Relaxed structures from a DFT study of Ru on Ni's site at the 1/2⟨110⟩ edge dislocation in Ni (Fm-3m)

They can include metastable forms and reference structures, such as a clean host or a free molecule. Learned potentials proposed many of the starting structures, and made any amorphous part.

The defect in the dipole's cell (Ni743Ru, net moment 478.3 μB), relaxed in RPBE with the first 504 atoms held:
744
Lattice="39.1815 0 0 0.065 24.6281 2.177 0 0 8.7077" pbc="T T T"
Ni 5.108 1.244 0.644
Ni 7.734 1.296 0.631
Ni 10.379 1.299 0.629
Ni 13.014 1.258 0.639
Ni 28.683 6.847 0.636
Ni 23.668 6.92 0.636
Ni 26.174 6.865 0.636
Ni 31.193 6.863 0.636
Ni 33.701 6.915 0.635
Ni 21.172 7.009 0.636
Ni 36.202 7.001 0.634
Ni 18.698 7.128 0.649
Ni 38.684 7.111 0.64
Ni 31.269 0.728 0.726
Ni 33.866 0.796 0.716
Ni 36.464 0.9 0.699
Ni 18.248 1.038 0.679
Ni 39.068 1.021 0.682
Ni 2.495 1.144 0.663
Ni 15.633 1.165 0.658
Ni 1.95 7.242 0.672
Ni 16.267 7.271 0.694
Ni 4.35 7.377 0.751
Ni 13.881 7.39 0.792
Ni 6.726 7.414 0.866
Ni 9.112 7.386 0.933
Ni 11.504 7.396 0.901
Ni 17.029 3.124 1.344
Ni 3.725 3.226 1.322
Ni 14.4 3.247 1.309
Ni 6.372 3.305 1.284
Ni 9.052 3.316 1.261
Ni 11.738 3.307 1.273
Ni 24.807 2.797 1.403
Ni 27.382 2.752 1.409
Ni 29.956 2.751 1.409
Ni 32.53 2.794 1.404
Ni 22.227 2.881 1.39
Ni 35.106 2.874 1.392
Ni 19.637 2.994 1.37
Ni 37.691 2.981 1.375
Ni 1.107 3.103 1.352
Ni 29.931 8.911 1.356
Ni 32.411 8.943 1.363
Ni 34.887 9.013 1.372
Ni 37.35 9.117 1.386
Ni 0.614 9.246 1.412
Ni 17.6 9.268 1.424
Ni 34.765 15.207 1.408
Ni 3.046 9.382 1.454
Ni 15.171 9.404 1.471
Ni 5.475 9.473 1.51
Ni 12.743 9.474 1.529
Ni 37.196 15.342 1.452
Ni 0.458 15.472 1.48
Ni 2.919 15.581 1.495
Ni 5.393 15.655 1.505
Ni 7.874 15.692 1.512
Ni 10.355 15.694 1.513
Ni 12.835 15.663 1.506
Ni 7.901 9.487 1.557
Ni 10.321 9.48 1.565
Ni 7.706 5.32 1.839
Ni 10.4 5.315 1.826
Ni 4.979 5.29 1.928
Ni 13.115 5.297 1.888
Ni 18.449 5.08 2.047
Ni 2.304 5.186 2.016
Ni 15.824 5.208 1.991
Ni 26.131 4.813 2.101
Ni 28.675 4.793 2.104
Ni 31.219 4.811 2.102
Ni 23.583 4.872 2.093
Ni 33.765 4.868 2.095
Ni 21.026 4.964 2.076
Ni 36.318 4.956 2.081
Ni 38.884 5.065 2.058
Ni 33.618 11.035 2.101
Ni 36.073 11.129 2.122
Ni 38.519 11.255 2.146
Ni 6.521 23.87 2.143
Ni 9.123 23.899 2.14
Ni 11.729 23.88 2.143
Ni 1.777 11.389 2.175
Ni 4.22 11.498 2.208
Ni 13.998 11.509 2.219
Ni 6.668 11.551 2.242
Ni 35.863 17.345 2.189
Ni 38.304 17.478 2.225
Ni 1.602 17.592 2.234
Ni 4.101 17.68 2.233
Ni 6.608 17.737 2.232
Ni 11.627 17.743 2.233
Ni 9.118 17.758 2.233
Ni 32.679 23.351 2.227
Ni 35.293 23.446 2.207
Ni 37.903 23.568 2.189
Ni 1.325 23.69 2.171
Ni 3.924 23.797 2.155
Ni 14.329 23.814 2.152
Ni 9.111 11.559 2.261
Ni 11.552 11.55 2.251
Ni 1.19 1.083 2.85
Ni 16.941 1.103 2.846
Ni 3.801 1.199 2.83
Ni 14.324 1.217 2.825
Ni 6.419 1.277 2.813
Ni 9.055 1.302 2.806
Ni 11.7 1.285 2.81
Ni 29.938 6.85 2.813
Ni 24.92 6.888 2.813
Ni 27.428 6.852 2.813
Ni 32.447 6.885 2.813
Ni 22.418 6.961 2.812
Ni 34.953 6.954 2.812
Ni 19.931 7.065 2.817
Ni 37.446 7.053 2.812
Ni 0.732 7.174 2.829
Ni 17.476 7.196 2.843
Ni 34.812 13.142 2.85
Ni 29.968 0.711 2.905
Ni 32.568 0.757 2.899
Ni 35.164 0.845 2.885
Ni 37.765 0.959 2.868
Ni 3.156 7.313 2.882
Ni 15.07 7.342 2.914
Ni 37.253 13.266 2.881
Ni 0.512 13.399 2.909
Ni 2.961 13.516 2.931
Ni 5.305 19.762 2.947
Ni 7.85 19.805 2.942
Ni 10.393 19.809 2.942
Ni 12.938 19.773 2.947
Ni 5.539 7.412 2.986
Ni 12.693 7.405 3.028
Ni 5.42 13.593 2.951
Ni 7.882 13.627 2.967
Ni 10.342 13.628 2.97
Ni 12.802 13.6 2.956
Ni 36.792 19.465 3.01
Ni 0.195 19.583 2.977
Ni 2.755 19.685 2.958
Ni 7.917 7.398 3.088
Ni 10.31 7.385 3.107
Ni 34.149 19.347 3.078
Ni 7.709 3.316 3.446
Ni 10.396 3.313 3.439
Ni 38.988 3.041 3.541
Ni 18.335 3.058 3.535
Ni 2.413 3.166 3.515
Ni 15.718 3.189 3.505
Ni 5.044 3.275 3.48
Ni 13.074 3.287 3.467
Ni 31.171 8.923 3.536
Ni 33.65 8.973 3.544
Ni 28.669 2.746 3.586
Ni 23.518 2.835 3.574
Ni 26.095 2.769 3.584
Ni 31.243 2.767 3.585
Ni 33.817 2.83 3.576
Ni 20.934 2.935 3.558
Ni 36.397 2.925 3.561
Ni 36.121 9.061 3.555
Ni 38.576 9.179 3.574
Ni 1.832 9.315 3.608
Ni 16.385 9.34 3.623
Ni 35.98 15.273 3.609
Ni 38.416 15.409 3.645
Ni 3.975 21.765 3.647
Ni 6.55 21.832 3.638
Ni 11.697 21.841 3.638
Ni 14.274 21.78 3.647
Ni 9.123 21.859 3.636
Ni 4.26 9.437 3.658
Ni 13.957 9.45 3.677
Ni 6.689 9.487 3.714
Ni 9.111 9.482 3.743
Ni 11.531 9.481 3.729
Ni 1.686 15.53 3.666
Ni 4.155 15.623 3.677
Ni 6.633 15.678 3.686
Ni 9.115 15.697 3.69
Ni 11.595 15.683 3.687
Ni 35.373 21.423 3.711
Ni 37.983 21.548 3.684
Ni 1.394 21.666 3.663
Ni 9.055 5.318 4.001
Ni 11.751 5.312 4.023
Ni 6.346 5.315 4.052
Ni 14.48 5.262 4.12
Ni 19.742 5.019 4.241
Ni 37.598 5.008 4.248
Ni 0.997 5.125 4.218
Ni 17.145 5.144 4.201
Ni 3.63 5.245 4.156
Ni 24.858 4.838 4.275
Ni 27.404 4.798 4.28
Ni 29.947 4.797 4.28
Ni 32.491 4.835 4.277
Ni 22.306 4.915 4.263
Ni 35.04 4.909 4.266
Ni 32.387 11.005 4.269
Ni 34.847 11.077 4.288
Ni 37.297 11.19 4.31
Ni 0.557 11.322 4.337
Ni 34.66 17.274 4.329
Ni 2.625 23.747 4.339
Ni 5.222 23.839 4.325
Ni 15.63 23.765 4.337
Ni 7.821 23.89 4.318
Ni 10.426 23.895 4.318
Ni 13.029 23.852 4.323
Ni 2.998 11.449 4.368
Ni 5.444 11.532 4.402
Ni 12.774 11.536 4.413
Ni 15.22 11.467 4.377
Ni 7.89 11.559 4.431
Ni 10.331 11.557 4.436
Ni 37.078 17.414 4.389
Ni 0.359 17.538 4.409
Ni 2.849 17.64 4.411
Ni 5.354 17.713 4.409
Ni 12.881 17.723 4.41
Ni 7.863 17.752 4.409
Ni 10.373 17.755 4.41
Ni 33.986 23.393 4.394
Ni 36.598 23.506 4.375
Ni 39.206 23.63 4.357
Ni 18.248 1.038 5.032
Ni 39.068 1.021 5.036
Ni 2.495 1.144 5.017
Ni 5.109 1.244 4.998
Ni 15.633 1.165 5.012
Ni 7.734 1.296 4.985
Ni 10.379 1.299 4.983
Ni 13.014 1.258 4.993
Ni 28.683 6.847 4.99
Ni 23.668 6.92 4.989
Ni 26.174 6.865 4.99
Ni 31.193 6.863 4.99
Ni 33.701 6.915 4.989
Ni 21.172 7.009 4.99
Ni 36.202 7.001 4.988
Ni 18.698 7.128 5.003
Ni 38.684 7.111 4.994
Ni 1.95 7.242 5.026
Ni 16.267 7.271 5.048
Ni 33.589 13.097 5.01
Ni 36.033 13.2 5.043
Ni 31.269 0.728 5.08
Ni 33.866 0.796 5.069
Ni 36.464 0.9 5.053
Ni 4.35 7.376 5.105
Ni 13.881 7.39 5.146
Ni 38.473 13.333 5.073
Ni 1.735 13.461 5.097
Ni 4.189 13.56 5.118
Ni 6.651 13.615 5.137
Ni 9.112 13.63 5.148
Ni 11.572 13.618 5.142
Ni 14.032 13.571 5.123
Ni 1.477 19.636 5.143
Ni 4.031 19.727 5.128
Ni 6.578 19.788 5.12
Ni 9.122 19.812 5.119
Ni 11.665 19.796 5.121
Ni 6.726 7.414 5.22
Ni 35.48 19.403 5.214
Ni 38.089 19.525 5.168
Ni 9.112 7.386 5.287
Ni 11.504 7.395 5.255
Ni 6.372 3.305 5.638
Ni 9.051 3.316 5.615
Ni 11.738 3.307 5.626
Ni 22.227 2.881 5.744
Ni 35.106 2.874 5.746
Ni 19.637 2.994 5.724
Ni 37.691 2.981 5.728
Ni 1.107 3.103 5.706
Ni 17.029 3.124 5.698
Ni 3.725 3.226 5.675
Ni 14.4 3.247 5.663
Ni 29.931 8.911 5.71
Ni 32.411 8.943 5.716
Ni 34.887 9.013 5.726
Ni 37.35 9.117 5.739
Ni 24.807 2.797 5.757
Ni 27.382 2.752 5.762
Ni 29.956 2.751 5.763
Ni 32.53 2.794 5.758
Ni 0.614 9.246 5.765
Ni 17.6 9.268 5.778
Ni 3.046 9.382 5.808
Ni 15.171 9.404 5.825
Ni 34.765 15.207 5.761
Ni 37.196 15.342 5.806
Ni 0.458 15.472 5.834
Ni 2.919 15.581 5.849
Ni 0.1 21.609 5.85
Ni 2.686 21.719 5.832
Ni 5.263 21.803 5.819
Ni 12.985 21.815 5.818
Ni 7.837 21.851 5.813
Ni 10.41 21.855 5.814
Ni 5.475 9.473 5.864
Ni 7.901 9.487 5.911
Ni 10.321 9.48 5.919
Ni 12.743 9.474 5.883
Ni 5.393 15.655 5.858
Ni 7.874 15.692 5.866
Ni 10.355 15.694 5.867
Ni 12.835 15.663 5.86
Ni 34.06 21.365 5.905
Ni 36.681 21.485 5.874
Ni 7.706 5.32 6.193
Ni 10.4 5.315 6.18
Ni 13.115 5.297 6.241
Ni 15.824 5.208 6.345
Ni 4.98 5.29 6.282
Ni 23.583 4.872 6.447
Ni 33.765 4.868 6.449
Ni 21.026 4.964 6.43
Ni 36.318 4.956 6.435
Ni 18.449 5.08 6.401
Ni 38.884 5.065 6.412
Ni 2.304 5.186 6.37
Ni 26.131 4.813 6.455
Ni 28.675 4.793 6.458
Ni 31.219 4.811 6.456
Ni 33.618 11.035 6.455
Ni 36.073 11.129 6.476
Ni 38.519 11.255 6.5
Ni 1.777 11.389 6.529
Ni 35.863 17.345 6.543
Ni 37.903 23.568 6.542
Ni 1.325 23.69 6.525
Ni 3.924 23.797 6.508
Ni 14.329 23.814 6.506
Ni 6.521 23.87 6.497
Ni 9.123 23.899 6.494
Ni 11.729 23.88 6.496
Ni 4.22 11.498 6.562
Ni 13.998 11.509 6.572
Ni 6.668 11.551 6.596
Ni 9.111 11.559 6.614
Ni 11.552 11.55 6.605
Ni 38.304 17.478 6.579
Ni 1.602 17.592 6.588
Ni 4.101 17.68 6.587
Ni 6.608 17.737 6.586
Ni 11.627 17.743 6.587
Ni 9.118 17.758 6.587
Ni 32.679 23.351 6.581
Ni 35.293 23.446 6.561
Ni 35.164 0.845 7.239
Ni 37.765 0.959 7.222
Ni 1.19 1.083 7.204
Ni 16.941 1.103 7.2
Ni 3.801 1.199 7.184
Ni 14.324 1.217 7.179
Ni 6.419 1.277 7.167
Ni 9.056 1.302 7.16
Ni 11.699 1.285 7.164
Ni 29.938 6.85 7.167
Ni 24.92 6.888 7.167
Ni 27.428 6.852 7.167
Ni 32.447 6.885 7.167
Ni 22.418 6.961 7.166
Ni 34.953 6.954 7.166
Ni 19.931 7.065 7.171
Ni 37.446 7.053 7.167
Ni 0.732 7.174 7.183
Ni 17.476 7.196 7.197
Ni 3.156 7.313 7.236
Ni 34.812 13.142 7.204
Ni 37.253 13.266 7.235
Ni 29.968 0.711 7.259
Ni 32.568 0.757 7.253
Ni 15.07 7.342 7.268
Ni 5.539 7.412 7.34
Ni 0.512 13.399 7.263
Ni 2.961 13.516 7.285
Ni 5.42 13.593 7.305
Ni 7.882 13.627 7.321
Ni 10.342 13.628 7.324
Ni 12.802 13.6 7.31
Ni 0.195 19.583 7.331
Ni 2.755 19.685 7.312
Ni 5.305 19.762 7.3
Ni 7.85 19.805 7.296
Ni 10.393 19.809 7.296
Ni 12.938 19.773 7.301
Ni 7.917 7.398 7.442
Ni 12.694 7.405 7.382
Ni 34.149 19.347 7.432
Ni 36.792 19.465 7.364
Ni 10.31 7.385 7.461
Ni 5.044 3.275 7.834
Ni 7.709 3.316 7.8
Ni 10.396 3.314 7.793
Ni 13.074 3.287 7.821
Ni 28.669 2.746 7.94
Ni 23.518 2.835 7.928
Ni 26.095 2.769 7.938
Ni 31.243 2.767 7.939
Ni 33.817 2.83 7.93
Ni 20.934 2.935 7.912
Ni 36.397 2.925 7.915
Ni 38.988 3.041 7.895
Ni 18.335 3.058 7.889
Ni 2.413 3.167 7.869
Ni 15.718 3.19 7.859
Ni 31.171 8.923 7.89
Ni 33.65 8.973 7.898
Ni 36.121 9.061 7.909
Ni 38.576 9.179 7.928
Ni 1.832 9.315 7.962
Ni 16.385 9.34 7.977
Ni 4.26 9.437 8.012
Ni 13.957 9.45 8.031
Ni 35.98 15.273 7.963
Ni 38.416 15.409 7.999
Ni 1.686 15.53 8.02
Ni 4.155 15.623 8.031
Ni 6.633 15.678 8.04
Ni 9.115 15.697 8.045
Ni 11.595 15.683 8.042
Ni 37.984 21.548 8.038
Ni 1.394 21.666 8.017
Ni 3.975 21.765 8.001
Ni 6.55 21.832 7.992
Ni 11.697 21.841 7.992
Ni 14.274 21.78 8.001
Ni 9.123 21.859 7.99
Ni 6.689 9.487 8.068
Ni 9.111 9.482 8.098
Ni 11.531 9.481 8.083
Ni 35.373 21.423 8.065
Ni 6.346 5.315 8.406
Ni 9.054 5.318 8.355
Ni 11.751 5.312 8.377
Ni 3.63 5.245 8.51
Ni 14.48 5.262 8.474
Ni 24.858 4.838 8.629
Ni 27.404 4.798 8.634
Ni 29.947 4.797 8.635
Ni 32.491 4.835 8.631
Ni 22.306 4.915 8.617
Ni 35.04 4.909 8.62
Ni 19.742 5.019 8.595
Ni 37.598 5.008 8.602
Ni 0.997 5.125 8.572
Ni 17.145 5.144 8.556
Ni 32.387 11.005 8.623
Ni 34.847 11.077 8.642
Ni 37.297 11.19 8.664
Ni 0.557 11.322 8.691
Ni 2.998 11.449 8.722
Ni 15.22 11.467 8.731
Ni 34.66 17.274 8.683
Ni 37.078 17.414 8.743
Ni 33.986 23.393 8.749
Ni 36.598 23.506 8.729
Ni 39.206 23.63 8.711
Ni 2.625 23.747 8.694
Ni 5.222 23.839 8.679
Ni 15.63 23.765 8.691
Ni 7.821 23.89 8.672
Ni 10.426 23.895 8.672
Ni 13.029 23.852 8.677
Ni 5.444 11.532 8.757
Ni 12.774 11.536 8.767
Ni 7.89 11.559 8.785
Ni 10.331 11.557 8.79
Ni 0.359 17.538 8.763
Ni 2.85 17.64 8.765
Ni 5.354 17.713 8.763
Ni 12.881 17.723 8.764
Ni 7.863 17.752 8.763
Ni 10.373 17.755 8.764
Ni 33.589 13.097 9.364
Ni 36.033 13.2 9.397
Ni 38.473 13.333 9.427
Ni 1.735 13.461 9.452
Ni 4.189 13.56 9.472
Ni 6.651 13.615 9.491
Ni 9.112 13.63 9.502
Ni 11.572 13.618 9.496
Ni 14.032 13.571 9.477
Ni 38.089 19.525 9.522
Ni 1.477 19.636 9.497
Ni 4.031 19.727 9.482
Ni 6.578 19.788 9.475
Ni 9.121 19.812 9.473
Ni 11.665 19.796 9.475
Ni 35.48 19.403 9.569
Ni 36.681 21.485 10.228
Ni 0.1 21.609 10.204
Ni 2.686 21.719 10.186
Ni 5.263 21.803 10.173
Ni 12.985 21.815 10.173
Ni 7.837 21.851 10.168
Ni 10.41 21.855 10.168
Ni 34.06 21.365 10.259
Ni 26.062 0.734 0.725
Ni 28.666 0.707 0.728
Ni 23.459 0.805 0.714
Ni 20.855 0.913 0.698
Ni 25.079 15.123 1.349
Ni 24.97 8.946 1.365
Ni 27.449 8.911 1.357
Ni 22.498 9.02 1.376
Ni 20.04 9.13 1.393
Ni 32.339 15.126 1.351
Ni 22.635 15.216 1.403
Ni 20.202 15.345 1.448
Ni 17.762 15.486 1.477
Ni 15.305 15.594 1.494
Ni 28.731 17.218 1.937
Ni 26.358 17.188 1.981
Ni 31.106 17.194 1.989
Ni 23.775 11.04 2.105
Ni 26.235 10.987 2.085
Ni 28.696 10.972 2.075
Ni 31.156 10.986 2.083
Ni 21.322 11.139 2.127
Ni 33.473 17.216 2.102
Ru 23.934 17.27 2.094
Ni 18.879 11.271 2.152
Ni 16.441 11.409 2.183
Ni 21.497 17.345 2.183
Ni 19.079 17.492 2.221
Ni 16.618 17.608 2.232
Ni 14.13 17.693 2.233
Ni 27.408 23.312 2.239
Ni 30.051 23.307 2.239
Ni 24.774 23.364 2.227
Ni 22.15 23.462 2.208
Ni 19.538 23.583 2.188
Ni 16.93 23.709 2.169
Ni 27.481 13.044 2.79
Ni 29.921 13.044 2.789
Ni 25.035 13.069 2.818
Ni 32.366 13.066 2.815
Ni 27.364 0.714 2.904
Ni 24.76 0.764 2.897
Ni 22.159 0.855 2.884
Ni 19.552 0.976 2.866
Ni 22.589 13.15 2.852
Ni 20.149 13.277 2.883
Ni 17.709 13.416 2.91
Ni 15.26 13.53 2.934
Ni 20.632 19.482 3.018
Ni 18.046 19.601 2.981
Ni 15.486 19.702 2.959
Ni 23.29 19.41 3.122
Ni 26.005 19.29 3.18
Ni 28.72 19.287 3.222
Ni 31.425 19.288 3.184
Ni 26.209 8.924 3.537
Ni 28.69 8.907 3.533
Ni 23.733 8.978 3.547
Ni 26.291 15.114 3.507
Ni 28.708 15.12 3.48
Ni 31.126 15.116 3.502
Ni 21.267 9.071 3.56
Ni 18.818 9.197 3.583
Ni 23.857 15.158 3.563
Ni 33.552 15.156 3.557
Ni 21.42 15.278 3.611
Ni 18.988 15.423 3.642
Ni 16.537 15.546 3.664
Ni 14.071 15.634 3.678
Ni 32.738 21.32 3.747
Ni 22.047 21.456 3.719
Ni 19.448 21.565 3.687
Ni 16.855 21.684 3.664
Ni 24.716 21.341 3.753
Ni 27.38 21.29 3.779
Ni 30.068 21.288 3.78
Ni 27.523 17.213 4.129
Ni 29.909 17.211 4.127
Ni 25.145 17.185 4.248
Ni 32.285 17.189 4.221
Ni 25.004 11.009 4.272
Ni 27.465 10.977 4.255
Ni 29.925 10.976 4.254
Ni 22.547 11.085 4.293
Ni 20.1 11.203 4.316
Ni 17.66 11.342 4.344
Ni 22.739 17.295 4.332
Ni 20.321 17.426 4.382
Ni 17.866 17.554 4.406
Ni 15.38 17.655 4.411
Ni 26.09 23.331 4.411
Ni 28.728 23.303 4.417
Ni 31.367 23.322 4.411
Ni 23.461 23.405 4.393
Ni 20.838 23.527 4.378
Ni 18.231 23.648 4.356
Ni 28.7 13.045 4.963
Ni 23.811 13.096 5.018
Ni 26.258 13.053 4.979
Ni 31.142 13.051 4.977
Ni 21.369 13.21 5.045
Ni 26.06 0.733 5.078
Ni 28.666 0.707 5.082
Ni 23.459 0.804 5.067
Ni 20.857 0.911 5.051
Ni 18.929 13.348 5.074
Ni 16.486 13.478 5.099
Ni 14.211 19.742 5.129
Ni 16.765 19.654 5.146
Ni 21.944 19.422 5.229
Ni 19.336 19.542 5.175
Ni 24.664 19.32 5.327
Ni 32.792 19.307 5.31
Ni 27.371 19.288 5.389
Ni 30.068 19.285 5.39
Ni 24.97 8.946 5.719
Ni 27.45 8.912 5.711
Ni 22.498 9.02 5.73
Ni 20.04 9.13 5.747
Ni 25.071 15.128 5.711
Ni 27.495 15.122 5.665
Ni 29.914 15.118 5.663
Ni 32.337 15.127 5.705
Ni 22.639 15.217 5.76
Ni 20.207 15.353 5.803
Ni 17.765 15.488 5.831
Ni 15.306 15.595 5.848
Ni 15.563 21.736 5.832
Ni 26.045 21.307 5.945
Ni 31.408 21.295 5.943
Ni 23.381 21.374 5.903
Ni 20.751 21.501 5.88
Ni 18.15 21.626 5.852
Ni 28.724 21.288 5.961
Ni 26.33 17.202 6.349
Ni 28.712 17.219 6.291
Ni 31.097 17.195 6.342
Ni 26.235 10.988 6.439
Ni 28.695 10.973 6.429
Ni 31.156 10.986 6.437
Ni 23.938 17.225 6.447
Ni 23.775 11.037 6.461
Ni 21.322 11.139 6.48
Ni 18.879 11.271 6.505
Ni 16.441 11.409 6.536
Ni 33.471 17.216 6.456
Ni 21.528 17.352 6.528
Ni 19.536 23.584 6.544
Ni 16.929 23.709 6.524
Ni 19.1 17.492 6.575
Ni 16.627 17.608 6.586
Ni 14.132 17.693 6.587
Ni 27.407 23.312 6.593
Ni 30.05 23.306 6.592
Ni 24.771 23.363 6.575
Ni 22.153 23.457 6.561
Ni 27.48 13.047 7.144
Ni 29.921 13.044 7.143
Ni 22.158 0.855 7.237
Ni 19.553 0.973 7.219
Ni 22.589 13.149 7.206
Ni 25.035 13.07 7.173
Ni 32.366 13.066 7.169
Ni 20.147 13.275 7.236
Ni 27.363 0.714 7.258
Ni 24.759 0.764 7.251
Ni 17.708 13.415 7.264
Ni 15.259 13.53 7.288
Ni 18.049 19.599 7.335
Ni 15.487 19.701 7.313
Ni 23.292 19.36 7.439
Ni 20.641 19.476 7.375
Ni 26.025 19.303 7.54
Ni 31.425 19.288 7.537
Ni 28.722 19.288 7.575
Ni 28.707 15.121 7.834
Ni 26.209 8.924 7.891
Ni 28.69 8.907 7.886
Ni 23.733 8.978 7.901
Ni 21.267 9.07 7.914
Ni 18.817 9.196 7.937
Ni 26.285 15.123 7.859
Ni 31.126 15.116 7.856
Ni 23.856 15.16 7.906
Ni 33.552 15.156 7.91
Ni 21.42 15.274 7.957
Ni 18.985 15.42 7.995
Ni 16.536 15.545 8.017
Ni 14.071 15.634 8.031
Ni 19.451 21.562 8.041
Ni 16.856 21.683 8.018
Ni 24.706 21.344 8.091
Ni 27.383 21.296 8.136
Ni 30.069 21.289 8.133
Ni 32.738 21.32 8.101
Ni 22.067 21.432 8.068
Ni 27.518 17.213 8.483
Ni 29.908 17.211 8.481
Ni 25.005 11.008 8.626
Ni 27.467 10.973 8.608
Ni 29.926 10.975 8.607
Ni 22.547 11.084 8.647
Ni 25.134 17.213 8.558
Ni 32.284 17.189 8.573
Ni 22.723 17.27 8.64
Ni 20.097 11.197 8.668
Ni 17.659 11.341 8.697
Ni 20.315 17.42 8.735
Ni 23.461 23.405 8.747
Ni 20.845 23.518 8.728
Ni 18.233 23.647 8.71
Ni 17.864 17.552 8.759
Ni 15.38 17.654 8.763
Ni 26.086 23.33 8.764
Ni 28.729 23.304 8.771
Ni 31.367 23.322 8.765
Ni 26.263 13.044 9.33
Ni 28.703 13.04 9.315
Ni 31.143 13.05 9.33
Ni 23.811 13.104 9.366
Ni 21.363 13.199 9.396
Ni 18.928 13.345 9.427
Ni 16.485 13.477 9.453
Ni 19.34 19.538 9.528
Ni 14.211 19.742 9.483
Ni 16.766 19.653 9.499
Ni 21.967 19.412 9.583
Ni 27.384 19.292 9.747
Ni 30.07 19.285 9.743
Ni 32.792 19.306 9.663
Ni 24.671 19.359 9.653
Ni 27.503 15.111 10.015
Ni 29.918 15.117 10.016
Ni 20.757 21.496 10.228
Ni 18.151 21.625 10.205
Ni 15.563 21.736 10.185
Ni 26.047 21.313 10.3
Ni 28.728 21.291 10.317
Ni 31.408 21.296 10.297
Ni 23.382 21.39 10.264
